Relaxed structures: Pb2Bi2S3Po2

In Pb2Bi2S3Po2, every Bi atom was replaced by In or Sb. Each began in the structure of Pb2Bi2S3Po2, and the atoms and the lattice relaxed within its symmetry.

Pb2Bi2S3Po2 (P-3m1), relaxed in rVV10 (our DFT code):
{"group": "P-3m1", "cell": {"a": 4.345, "c": 17.124}, "sites": [["Bi", "2c", 0, 0, 0.3009], ["Pb", "2d", "1/3", "2/3", 0.0995], ["Po", "2d", "1/3", "2/3", 0.4125], ["S", "1a", 0, 0, 0], ["S", "2d", "1/3", "2/3", 0.8016]]}

Pb2Bi2S3Po2 (P-3m1), relaxed in optB88-vdW (VASP):
{"group": "P-3m1", "cell": {"a": 4.307, "c": 17.093}, "sites": [["Bi", "2c", 0, 0, 0.2993], ["Pb", "2d", "1/3", "2/3", 0.099], ["Po", "2d", "1/3", "2/3", 0.4106], ["S", "1a", 0, 0, 0], ["S", "2d", "1/3", "2/3", 0.8026]]}

Pb2Bi2S3Po2 (P-3m1), relaxed in LDA (CP2K):
{"group": "P-3m1", "cell": {"a": 4.216, "c": 16.599}, "sites": [["Bi", "2c", 0, 0, 0.2977], ["Pb", "2d", "1/3", "2/3", 0.098], ["Po", "2d", "1/3", "2/3", 0.4109], ["S", "1a", 0, 0, 0], ["S", "2d", "1/3", "2/3", 0.805]]}

Pb2In2S3Po2 (P-3m1), relaxed in LDA (CP2K):
{"group": "P-3m1", "cell": {"a": 4.108, "c": 16.456}, "sites": [["In", "2c", 0, 0, 0.3015], ["Pb", "2d", "1/3", "2/3", 0.1016], ["Po", "2d", "1/3", "2/3", 0.4044], ["S", "1a", 0, 0, 0], ["S", "2d", "1/3", "2/3", 0.7958]]}

Pb2Sb2S3Po2 (P-3m1), relaxed in optB88-vdW (VASP):
{"group": "P-3m1", "cell": {"a": 4.259, "c": 16.935}, "sites": [["Pb", "2d", "1/3", "2/3", 0.1013], ["Po", "2d", "1/3", "2/3", 0.4095], ["S", "1a", 0, 0, 0], ["S", "2d", "1/3", "2/3", 0.7985], ["Sb", "2c", 0, 0, 0.3003]]}

Pb2Sb2S3Po2 (P-3m1), relaxed in LDA (CP2K):
{"group": "P-3m1", "cell": {"a": 4.167, "c": 16.471}, "sites": [["Pb", "2d", "1/3", "2/3", 0.1], ["Po", "2d", "1/3", "2/3", 0.409], ["S", "1a", 0, 0, 0], ["S", "2d", "1/3", "2/3", 0.8011], ["Sb", "2c", 0, 0, 0.2978]]}
